Relaxed point defects in Ba4In2Te2Se5 (P4/mbm)

Each is one defect in a periodic cell, named by the atoms that it adds and removes. Nearby atoms may have rearranged, and its site needn't be the most stable one. Unless it was free, the lattice is the bulk crystal's, which may come from another functional.

K in place of one Ba atom (Ba15In8KSe20Te8, charge +1), relaxed in r2SCAN+rVV10:
52
Lattice="-8.6053 -8.6053 0 8.6053 -8.6053 0 0 -8.6053 11.3377" pbc="T T T"
Ba -1.242 -14.169 0.008
Se -0.021 -8.548 0.049
Ba -5.686 -7.207 0.042
Se 4.313 -4.324 0.002
Ba -1.317 -5.615 0.061
Se 4.098 -12.403 0.538
Se 3.205 -10.579 1.901
Se -5.682 -9.991 2.232
Se 5.617 -7.308 2.173
Se -3.017 -7.224 2.238
Se 1.332 -5.703 2.216
Se -1.444 -11.545 2.274
Se 7.219 -11.519 2.283
Se 1.388 -14.326 2.355
Ba -4.323 -12.96 3.239
Ba 0.042 -17.22 3.292
Ba -0.146 -8.611 3.263
Ba 4.359 -13.112 3.666
In 4.537 -8.955 3.784
In -0.034 -12.906 3.897
In -4.369 -8.629 3.933
In 0.04 -4.28 3.898
Te 2.772 -7.319 5.366
Te -1.625 -14.486 5.649
Te 2.705 -15.681 5.737
Te -6.991 -11.341 5.661
Te 1.528 -11.338 5.664
Te -2.742 -10.14 5.665
Te -1.475 -5.893 5.681
Te -2.647 -18.848 5.794
In 0.043 -21.488 7.438
In -4.312 -17.15 7.409
In -0.057 -12.936 7.399
In 4.334 -17.19 7.475
Ba -4.349 -12.768 7.901
Ba 0.044 -8.588 8.032
Ba 0.004 -17.182 8.14
Ba 4.264 -12.895 8.119
Se -1.442 -20.119 8.992
Se -7.117 -14.286 9.002
Se 2.97 -18.557 9.134
Se 5.747 -15.762 9.068
Se -3.062 -15.644 9.12
Se 1.331 -14.246 9.103
Se -1.44 -11.585 9.087
Se 2.965 -9.92 9.106
K 1.061 -20.132 11.175
Ba 5.803 -18.361 11.225
Ba -2.977 -18.541 11.33
Se -8.522 -17.168 11.32
Ba 2.961 -15.887 11.278
Ba 1.345 -11.57 11.323

K in place of one Ba atom (Ba15In8KSe20Te8, charge +3), loosely relaxed in r2SCAN+rVV10:
52
Lattice="-8.6053 -8.6053 0 8.6053 -8.6053 0 0 -8.6053 11.3377" pbc="T T T"
Ba 5.679 -9.927 0.008
Ba -5.697 -7.384 0.012
Ba -1.267 -5.739 0.034
Se -0.01 -17.141 0.146
Se 3.956 -12.889 0.526
Se 2.397 -12.122 2.148
Se -1.312 -11.722 2.082
Se -5.731 -10.043 2.217
Se 2.981 -9.82 2.186
Se -2.955 -7.369 2.194
Se 5.603 -7.346 2.183
Se 1.41 -5.795 2.187
Se -1.307 -3.054 2.26
Ba -4.347 -12.992 3.159
Ba -0.054 -8.621 3.193
Ba -0.062 -17.44 3.366
Ba 4.881 -13.186 3.739
In -4.307 -8.747 3.865
In 0.154 -4.426 3.914
In 4.452 -8.62 4.06
In -0.508 -12.452 4.298
Te 2.747 -15.696 5.561
Te -2.71 -10.276 5.603
Te 2.734 -7.083 5.63
Te -1.589 -14.577 5.668
Te -7.012 -11.379 5.66
Te -1.344 -6.062 5.717
Te -2.716 -18.804 5.815
Te 1.503 -11.302 5.783
In 0.053 -21.546 7.445
In 4.307 -17.266 7.37
In -4.367 -17.15 7.497
In -0.098 -12.971 7.506
Ba -4.41 -12.927 7.867
Ba -0.012 -17.246 8.098
Ba 4.217 -12.975 8.068
Ba -0.012 -8.643 8.105
Se -1.53 -20.194 8.907
Se 3 -18.639 9.038
Se 5.691 -15.896 9.013
Se -7.202 -14.342 9.097
Se 1.328 -14.315 9.079
Se -1.546 -11.664 9.149
Se 2.906 -10.003 9.101
Se -3.06 -15.711 9.165
K 1.043 -20.115 10.821
Ba -1.391 -22.816 11.184
Ba 2.956 -15.93 11.178
Ba -2.974 -18.594 11.273
Se -0.02 -17.231 11.297
Se 4.267 -12.957 11.281
Ba 1.307 -11.624 11.322

K in place of one Ba atom (Ba15In8KSe20Te8, atomic moments summing to 0.6 μB), relaxed in r2SCAN+rVV10:
52
Lattice="-8.6053 -8.6053 0 8.6053 -8.6053 0 0 -8.6053 11.3377" pbc="T T T"
Ba -1.258 -14.168 -0.001
Se -4.296 -12.912 0
Ba -2.967 -9.964 0
Se 8.602 -8.606 0.001
Ba 2.996 -7.272 0
Se -4.285 -4.312 0.003
Ba 1.341 -2.973 0
Se -2.91 -15.833 2.23
Se 7.232 -11.541 2.24
Se -5.667 -9.978 2.246
Se 2.937 -9.996 2.183
Se -2.912 -7.261 2.229
Se 1.363 -5.675 2.243
Se 1.393 -14.309 2.289
Se -1.413 -11.525 2.292
Ba 0.009 -17.213 3.275
Ba -4.293 -12.92 3.277
Ba 4.293 -12.901 3.285
Ba 0.038 -8.646 3.279
In 0.008 -12.902 3.9
In -4.287 -8.619 3.921
In 4.299 -8.629 3.861
In -0.003 -4.304 3.915
Te 2.751 -7.046 5.631
Te 1.563 -19.95 5.676
Te 2.759 -15.649 5.679
Te -1.557 -14.488 5.658
Te 1.559 -11.342 5.681
Te -2.752 -10.171 5.707
Te 5.862 -10.158 5.656
Te -1.566 -5.875 5.657
In -0.004 -21.524 7.436
In -4.305 -17.194 7.415
In -0.013 -12.927 7.419
In 4.287 -17.209 7.475
Ba 0.001 -17.234 8.053
Ba -4.355 -12.882 8.057
Ba 4.29 -12.911 8.061
Ba -0.022 -8.612 8.063
Se -1.415 -20.134 9.041
Se -7.227 -14.332 9.047
Se 2.916 -18.573 9.149
Se -2.945 -15.819 9.109
Se 5.688 -15.814 9.112
Se 1.364 -14.286 9.094
Se -1.381 -11.563 9.096
Se 2.938 -9.961 9.091
K 1.294 -20.213 11.333
Ba 5.635 -18.52 11.336
Se -0.005 -17.195 11.335
Ba -5.659 -15.881 11.336
Ba -1.328 -14.236 11.335

K in place of one Ba atom (Ba15In8KSe20Te8, charge +2, atomic moments summing to 0.6 μB), relaxed in r2SCAN+rVV10:
52
Lattice="-8.6053 -8.6053 0 8.6053 -8.6053 0 0 -8.6053 11.3377" pbc="T T T"
Ba -2.955 -9.935 0
Ba -1.412 -5.657 0.049
Ba 5.592 -9.934 0.06
Se 8.569 -8.621 0.061
Se 3.737 -13.05 0.516
Se 1.921 -13.911 1.921
Se -2.846 -15.875 2.186
Se 7.216 -11.607 2.234
Se -1.315 -11.509 2.213
Se 1.428 -5.634 2.2
Se -5.661 -10.049 2.255
Se 2.929 -9.997 2.293
Se -2.934 -7.276 2.27
Ba -0.003 -17.371 3.308
Ba -4.199 -12.948 3.268
Ba 0.05 -8.553 3.269
Ba 4.512 -12.845 3.641
In 0.3 -12.642 3.805
In -4.284 -8.665 3.919
In 4.322 -8.574 3.869
In 0.041 -4.348 3.916
Te -1.269 -14.463 5.382
Te -5.838 -15.577 5.606
Te 1.513 -19.944 5.686
Te -2.715 -18.686 5.705
Te 2.764 -15.677 5.661
Te -2.74 -10.235 5.686
Te -1.522 -5.931 5.677
Te 1.631 -11.26 5.8
In -4.357 -17.144 7.411
In -0.046 -12.949 7.422
In -0.039 -21.539 7.46
In 4.305 -17.265 7.45
Ba -4.485 -12.9 7.934
Ba -0.019 -17.23 8.047
Ba 4.259 -12.968 8.079
Ba -0.097 -8.649 8.086
Se -7.263 -14.372 9.048
Se 2.913 -10.018 9.033
Se -1.489 -20.166 9.052
Se 2.943 -18.624 9.122
Se 5.657 -15.856 9.121
Se -3.015 -15.708 9.059
Se 1.311 -14.306 9.135
Se -1.559 -11.688 9.12
K 1.13 -19.99 11.23
Ba -5.677 -16.108 11.228
Ba -1.24 -22.781 11.283
Se -4.284 -21.524 11.333
Se -0.045 -17.101 11.308
Ba 2.984 -15.926 11.332
Ba 1.306 -11.603 11.321

K in place of one Ba atom (Ba31In16KSe40Te16, charge -1), relaxed in r2SCAN+rVV10:
104
Lattice="8.6053 8.6053 -11.3377 8.6053 -8.6053 -11.3377 -8.6053 8.6053 -11.3377" pbc="T T T"
Te 10.196 5.849 -28.329
Te 5.854 7.016 -28.328
In 8.621 4.292 -26.594
In 4.293 8.588 -26.594
Ba 8.605 8.604 -26.003
Ba 4.308 4.302 -25.943
Ba 4.302 12.901 -25.943
Se 9.977 2.921 -24.916
Se 7.249 5.67 -24.93
Se 2.924 7.233 -24.913
Se 5.67 9.962 -24.932
Se 8.606 -0.001 -22.666
Ba 11.581 1.331 -22.666
Ba 7.272 2.969 -22.675
Se 4.311 4.3 -22.681
Ba 1.332 5.629 -22.666
Ba 9.939 5.633 -22.685
Ba 5.634 7.271 -22.685
Se 0 8.605 -22.665
Ba 2.969 9.938 -22.673
Se 4.301 12.899 -22.68
Ba 2.94 1.309 -22.643
Ba 1.31 14.27 -22.64
Se 2.997 -1.403 -20.44
Se 11.531 -1.38 -20.411
Se 5.68 1.378 -20.414
Se 14.214 1.4 -20.443
Se 9.966 2.937 -20.429
Se 1.401 2.996 -20.442
Se -1.378 5.681 -20.411
Se 7.239 5.679 -20.426
Se 2.939 7.243 -20.428
Se 5.678 9.972 -20.429
Se 1.378 11.53 -20.413
Se -1.402 14.215 -20.44
K 0.001 0.001 -19.407
Ba 8.607 0 -19.401
Ba 4.297 4.304 -19.405
Ba 12.906 4.294 -19.405
Ba 0 8.606 -19.4
In 4.279 0.007 -18.761
In 12.937 -0.009 -18.761
In -0.005 4.277 -18.761
In 8.607 4.306 -18.757
In 4.308 8.604 -18.757
In 0.008 12.935 -18.761
Te 10.169 -2.742 -17.002
Te 5.876 -1.551 -17.004
Te 2.753 1.588 -16.993
Te 11.335 1.55 -17.006
Te 7.043 2.74 -17.005
Te -1.59 2.754 -16.993
Te 1.554 5.873 -17.004
Te 10.175 5.866 -17.003
Te -2.738 7.045 -17.002
Te 5.869 7.038 -17.002
Te 2.737 10.163 -17.005
Te -1.555 11.337 -17.005
In 4.31 0.018 -15.256
In -0.019 4.31 -15.257
In 8.605 -4.307 -15.245
In 8.603 4.304 -15.245
In -4.308 8.603 -15.245
In 4.304 8.607 -15.245
Ba 4.302 -4.296 -14.605
Ba 8.605 -0.001 -14.597
Ba 4.295 4.302 -14.605
Ba -0.001 8.603 -14.598
Ba 8.605 8.603 -14.605
Se 9.99 -5.668 -13.591
Se 7.239 -2.937 -13.578
Se 2.936 -1.357 -13.593
Se 5.681 1.372 -13.577
Se 1.356 2.933 -13.595
Se 9.971 2.935 -13.579
Se -1.372 5.681 -13.576
Se 7.22 5.665 -13.59
Se -5.666 7.218 -13.588
Se 2.937 7.238 -13.578
Se -2.939 9.971 -13.579
Se 5.665 9.991 -13.591
Se 0 -0.001 -11.352
Ba 7.295 -5.666 -11.305
Se 4.304 -4.295 -11.344
Ba 5.636 -1.334 -11.335
Ba 2.971 1.333 -11.348
Ba -1.334 2.971 -11.348
Ba 7.273 2.976 -11.328
Se 4.294 4.304 -11.344
Ba 1.334 5.635 -11.336
Ba -2.976 7.272 -11.327
Ba 5.665 7.294 -11.305
Se 2.927 -1.369 -9.089
Se 5.666 1.36 -9.092
Se 1.367 2.926 -9.09
Se -1.359 5.668 -9.089
Ba 0 0 -8.072
Ba -4.299 4.309 -8.067
Ba 4.31 4.298 -8.067
In 4.3 -0.003 -7.419
In 0.003 4.3 -7.419
Te 2.736 1.566 -5.668
Te -1.57 2.74 -5.668
Se -0.001 -0.001 -0.069
